Relaxed structures from a DFT study of gaseous SH(NMe2); name: (dimethylamido)hydridosulfur

They can include metastable forms and fragments. An ion may have rearranged or come apart. Learned potentials proposed many of the starting structures.

The neutral form of SH(NMe2) (2 C, 7 H, 1 N and 1 S atoms, singlet), relaxed in ωB97X-D3(BJ):
11
pbc="F F F"
S 0.018 -1.571 -1.186
H -1.315 -1.331 -1.265
C 0.348 1.006 -0.709
N 0.499 -0.33 -0.152
C -0.026 -0.44 1.201
H -0.711 1.295 -0.81
H 0.815 1.045 -1.693
H 0.841 1.727 -0.052
H 0.471 0.295 1.84
H -1.112 -0.256 1.239
H 0.173 -1.439 1.587

The cation of SH(NMe2) (2 C, 7 H, 1 N and 1 S atoms, charge +1, doublet), relaxed in ωB97X-D3(BJ):
11
pbc="F F F"
S -0.63 -1.795 0.503
H -0.854 -2.194 -0.761
C 0.047 0.23 -1.205
N -0.139 -0.281 0.152
C 0.249 0.575 1.276
H -0.568 -0.327 -1.909
H 1.103 0.14 -1.476
H -0.242 1.281 -1.215
H 1.295 0.864 1.151
H 0.121 0.042 2.217
H -0.381 1.467 1.266

The anion of SH(NMe2) (2 C, 7 H, 1 N and 1 S atoms, charge -1, doublet), relaxed in ωB97X-D3(BJ):
11
pbc="F F F"
S -1.29 -1.956 -1.714
H -2.261 -1.076 -1.42
C 0.737 0.987 -0.575
N 1.225 0.427 0.654
C 0.179 -0.3 1.318
H 0.353 0.183 -1.23
H 1.527 1.549 -1.082
H -0.121 1.656 -0.396
H -0.686 0.351 1.529
H -0.206 -1.097 0.656
H 0.543 -0.724 2.258

The neutral form of S(NMe2) (2 C, 6 H, 1 N and 1 S atoms, doublet), relaxed in ωB97X-D3(BJ):
10
pbc="F F F"
S -0.658 -0.688 1.992
C -0.786 0.953 -0.15
N -0.181 -0.188 0.515
C 0.903 -0.83 -0.208
H -1.59 1.34 0.47
H -1.187 0.653 -1.125
H -0.039 1.738 -0.312
H 1.723 -0.121 -0.372
H 0.55 -1.182 -1.184
H 1.266 -1.675 0.373

The cation of S(NMe2) (2 C, 6 H, 1 N and 1 S atoms, charge +1, singlet), relaxed in ωB97X-D3(BJ):
10
pbc="F F F"
S -0.646 -0.7 1.925
C -0.8 0.963 -0.135
N -0.18 -0.196 0.537
C 0.917 -0.836 -0.213
H -1.59 1.363 0.493
H -1.192 0.622 -1.096
H -0.019 1.705 -0.311
H 1.687 -0.081 -0.388
H 0.517 -1.168 -1.174
H 1.307 -1.671 0.362

The anion of S(NMe2) (2 C, 6 H, 1 N and 1 S atoms, charge -1, singlet), relaxed in ωB97X-D3(BJ):
10
pbc="F F F"
S -1.035 -1.082 1.587
C -0.702 0.972 -0.067
N 0.046 -0.002 0.694
C 0.922 -0.748 -0.181
H -1.339 1.547 0.607
H -1.358 0.498 -0.826
H -0.013 1.66 -0.583
H 1.615 -0.063 -0.696
H 0.362 -1.322 -0.946
H 1.502 -1.46 0.409
